Relaxed point defects in Sn3GeO8 (Immm)

Each is one defect in a periodic cell, named by the atoms that it adds and removes. Nearby atoms may have rearranged, and its site needn't be the most stable one. Unless it was free, the lattice is the bulk crystal's, which may come from another functional.

One interstitial Au atom (AuGe8O64Sn24, charge +3), loosely relaxed in r2SCAN:
97
Lattice="6.2385 6.609 -6.627 6.2385 6.609 6.627 6.2385 -6.609 -6.627" pbc="T T T"
Sn 10.881 0.012 -9.952
O 12.4 1.409 -9.974
O 9.357 -1.298 -9.901
Sn 9.358 3.354 -9.875
O 11.027 3.327 -8.679
O 13.924 3.28 -8.729
O 7.909 0 -7.895
O 10.808 0 -7.894
Sn 7.762 -3.326 -6.658
O 9.359 -2.02 -6.684
Sn 6.272 -0.062 -6.656
Ge 9.359 -0.075 -6.65
Sn 14.046 3.323 -6.66
O 6.282 4.578 -6.661
O 12.436 4.579 -6.661
O 15.596 4.648 -6.69
O 9.359 1.881 -6.643
O 12.558 1.929 -6.623
Sn 7.741 3.126 -6.638
Sn 10.976 3.127 -6.638
O 9.358 4.466 -6.609
Sn 12.586 6.584 -6.612
Sn 18.607 6.583 -6.612
O 6.194 -4.62 -6.494
O 7.917 -0.058 -5.416
O 10.802 -0.059 -5.416
Ge 9.357 5.768 -5.438
O 14.189 6.559 -5.381
O 17.003 6.559 -5.381
O 7.788 6.58 -5.303
O 10.929 6.576 -5.302
O 7.697 -3.313 -4.588
O 4.794 3.368 -4.593
O 7.736 3.413 -4.594
O 10.98 3.413 -4.593
O 13.921 3.368 -4.592
O 4.722 -3.143 -4.535
O 9.359 5.366 -3.618
Sn 4.786 0.084 -3.513
O 6.329 1.404 -3.546
O 12.387 1.402 -3.545
O 6.264 -1.328 -3.383
O 9.358 1.296 -3.389
Ge 6.249 3.348 -3.355
Ge 12.467 3.347 -3.354
Sn 15.597 3.334 -3.363
O 9.359 7.903 -3.358
Ge 6.231 -3.253 -3.343
Sn 9.358 -3.289 -3.348
O 9.357 -1.307 -3.32
Sn 7.822 -0.004 -3.342
Sn 10.892 -0.005 -3.341
Sn 9.357 3.264 -3.28
O 6.234 5.309 -3.277
O 12.483 5.307 -3.275
Sn 14.073 6.622 -3.325
O 12.555 8.019 -3.347
O 15.596 7.955 -3.34
Sn 7.708 6.741 -3.216
Sn 11.01 6.741 -3.216
O 3.121 -1.094 -2.838
O 4.794 3.227 -2.107
O 13.922 3.227 -2.106
O 7.696 3.316 -2.092
O 11.019 3.317 -2.092
O 11.031 9.891 -2.102
O 13.928 9.937 -2.051
O 5.041 0.262 -1.469
O 7.937 0.019 -1.276
O 10.78 0.018 -1.276
O 7.911 6.581 -1.257
O 10.806 6.58 -1.256
Au 3.122 0.31 -1.177
O 6.253 4.576 -0.062
O 9.358 4.641 -0.106
O 12.465 4.575 -0.061
Ge 9.358 6.598 -0.051
Ge 9.358 -0.001 -0.034
O 3.12 1.937 -0.021
O 9.358 1.951 0.004
Sn 4.717 3.284 -0.032
Sn 7.816 3.298 0.009
Sn 10.9 3.298 0.009
Sn 6.208 6.547 -0.029
O 9.358 8.547 -0.014
O 12.396 8.538 0.003
Sn 10.909 9.934 -0.034
O 6.283 1.988 0.136
O 7.924 6.494 1.163
O 10.793 6.493 1.163
O 4.78 3.297 2.039
O 7.754 3.467 2.092
Sn 7.694 6.694 3.114
O 9.359 7.927 3.131
O 6.214 5.283 3.244
Ge 6.247 3.358 3.284
O 7.439 6.87 5.158

One interstitial Au atom (AuGe8O64Sn24, charge +1), loosely relaxed in r2SCAN:
97
Lattice="6.2385 6.609 -6.627 6.2385 6.609 6.627 6.2385 -6.609 -6.627" pbc="T T T"
Sn 9.353 -3.285 -9.912
Sn 10.868 0.09 -9.944
O 12.475 1.383 -9.92
Sn 9.339 3.296 -9.916
Ge 12.478 3.271 -9.917
O 11 3.293 -8.674
O 13.953 3.287 -8.67
O 7.892 -0.002 -7.875
O 10.815 0.004 -7.877
Sn 6.241 -6.602 -6.624
O 6.236 -4.607 -6.624
Sn 7.793 -3.313 -6.611
O 6.241 -2.007 -6.601
O 9.331 -1.943 -6.601
Sn 6.241 -0.001 -6.6
Ge 9.361 0.003 -6.644
Sn 12.477 0.016 -6.615
O 9.334 1.952 -6.617
O 12.476 1.997 -6.631
Sn 7.788 3.307 -6.621
Sn 10.902 3.276 -6.609
Sn 14.056 3.27 -6.605
O 12.481 4.538 -6.559
O 6.242 4.62 -6.567
O 9.346 4.636 -6.576
O 15.609 4.634 -6.575
Ge 9.358 6.603 -6.626
Ge 15.601 6.603 -6.625
Sn 12.482 6.5 -6.523
O 7.956 -0.076 -5.422
O 10.811 0.022 -5.38
O 10.815 6.646 -5.364
O 14.145 6.648 -5.362
O 7.92 6.67 -5.385
O 17.039 6.666 -5.383
O 4.76 -3.317 -4.542
O 7.716 -3.328 -4.54
O 11.013 3.273 -4.542
O 13.946 3.268 -4.54
O 4.8 3.379 -4.527
O 7.689 3.371 -4.534
O 6.232 1.039 -3.992
Sn 4.633 -0.173 -3.395
Sn 7.84 -0.144 -3.378
Ge 6.252 3.69 -3.408
O 9.363 5.341 -3.357
O 12.479 5.253 -3.36
O 15.59 5.338 -3.359
O 6.243 5.467 -3.403
O 6.244 -1.449 -3.281
O 9.425 -1.326 -3.328
Sn 10.917 0.043 -3.309
O 3.183 1.298 -3.28
O 9.302 1.305 -3.274
O 12.475 1.37 -3.29
Sn 9.37 3.329 -3.285
Ge 12.48 3.311 -3.307
Sn 10.935 6.607 -3.293
Sn 14.021 6.606 -3.291
Sn 7.85 6.709 -3.319
O 9.412 7.939 -3.287
O 15.548 7.934 -3.286
O 12.477 7.96 -3.304
Sn 9.374 9.913 -3.282
Ge 12.477 9.936 -3.286
Au 6.188 1.666 -2.118
O 11.032 3.326 -2.055
O 13.927 3.322 -2.055
O 13.917 9.936 -2.051
O 4.737 3.627 -2.019
O 7.735 3.61 -2.031
O 11.038 9.941 -2.047
O 7.9 6.62 -1.253
O 10.826 6.607 -1.25
O 4.569 -0.157 -1.223
O 7.915 -0.142 -1.22
O 1.667 -0.002 -1.242
O 10.814 -0.006 -1.241
O 3.158 1.975 -0.052
O 9.323 1.974 -0.051
O 6.229 2.011 -0.044
Sn 10.921 3.302 0.014
O 9.374 4.661 0.012
Ge 9.354 6.608 -0.025
O 9.388 8.56 0.015
O 12.478 8.611 -0.003
Sn 10.932 9.919 0.01
Sn 4.649 3.397 0.068
Sn 7.821 3.381 0.056
O 6.241 4.63 0.079
O 10.759 6.514 1.195
O 7.907 6.632 1.245
O 4.797 3.29 2.093
O 7.676 3.281 2.086
O 6.24 5.295 3.309
O 9.277 5.275 3.298
Sn 7.797 6.658 3.316

One interstitial Au atom (AuGe8O64Sn24, charge +2, atomic moments summing to 0.9 μB), loosely relaxed in r2SCAN:
97
Lattice="6.2385 6.609 -6.627 6.2385 6.609 6.627 6.2385 -6.609 -6.627" pbc="T T T"
O 9.358 -1.31 -9.898
Sn 10.887 0.004 -9.948
O 12.417 1.386 -9.942
O 11.021 3.337 -8.699
O 13.932 3.279 -8.718
O 7.899 0.032 -7.895
O 10.817 0.033 -7.895
O 9.358 -1.926 -6.693
Ge 9.358 -0.023 -6.652
Sn 7.74 3.17 -6.659
Sn 10.977 3.17 -6.659
Sn 14.049 3.323 -6.651
O 15.597 4.653 -6.67
O 6.221 -4.602 -6.562
Sn 7.765 -3.255 -6.633
Sn 6.266 -0.028 -6.649
O 9.359 1.909 -6.644
O 12.549 1.954 -6.643
O 9.359 4.465 -6.565
O 6.257 4.588 -6.639
O 12.46 4.588 -6.639
Sn 12.59 6.602 -6.622
Sn 18.604 6.602 -6.622
Ge 9.359 5.919 -5.562
O 7.911 -0.023 -5.412
O 10.806 -0.022 -5.413
O 14.187 6.576 -5.38
O 17.007 6.577 -5.38
O 7.734 6.593 -5.278
O 10.984 6.592 -5.278
O 7.687 -3.306 -4.569
O 4.763 -3.235 -4.565
O 4.774 3.337 -4.58
O 13.941 3.339 -4.579
O 7.702 3.364 -4.599
O 11.013 3.364 -4.599
O 9.359 5.372 -3.703
Sn 4.757 -0.002 -3.486
O 6.293 1.374 -3.507
O 12.424 1.374 -3.508
O 6.28 -1.353 -3.411
O 9.358 1.301 -3.377
O 9.359 7.89 -3.355
Ge 6.235 -3.276 -3.338
Sn 9.358 -3.299 -3.344
O 9.359 -1.305 -3.332
Sn 7.816 0 -3.342
Sn 10.901 0 -3.342
Ge 6.239 3.312 -3.348
Sn 9.358 3.28 -3.344
Ge 12.477 3.312 -3.348
Sn 15.597 3.309 -3.335
O 6.223 5.281 -3.268
O 12.493 5.281 -3.266
Sn 14.068 6.612 -3.321
O 15.597 7.937 -3.336
O 12.539 7.995 -3.314
O 3.12 -1.237 -3.203
Sn 7.716 6.699 -3.214
Sn 11.001 6.699 -3.214
O 4.79 3.234 -2.083
O 13.926 3.234 -2.084
O 7.714 3.328 -2.106
O 11.001 3.328 -2.106
O 11.023 9.888 -2.091
O 13.934 9.947 -2.071
O 5.039 0.108 -1.468
O 7.947 0.016 -1.276
O 10.769 0.016 -1.276
O 7.922 6.567 -1.253
O 10.795 6.568 -1.253
Au 3.119 0.415 -1.083
O 6.268 4.607 -0.056
O 9.358 4.643 -0.052
O 12.448 4.607 -0.056
Ge 9.358 0.001 -0.031
O 9.358 1.951 -0.001
Sn 7.81 3.293 -0.012
Sn 10.906 3.293 -0.012
Sn 4.712 3.354 -0.006
Sn 6.212 6.581 -0.023
Ge 9.358 6.602 -0.033
O 9.358 8.555 -0.018
O 12.407 8.563 -0.016
Sn 10.907 9.932 -0.024
O 6.257 2.007 0.065
O 3.12 2.112 0.17
O 7.915 6.567 1.165
O 10.802 6.568 1.166
O 4.791 3.302 2.058
O 7.715 3.375 2.062
Sn 7.721 6.606 3.14
O 6.197 5.256 3.215
Ge 6.243 3.333 3.289
Sn 9.358 3.335 3.311
O 9.358 7.887 3.283
O 7.438 6.72 5.158
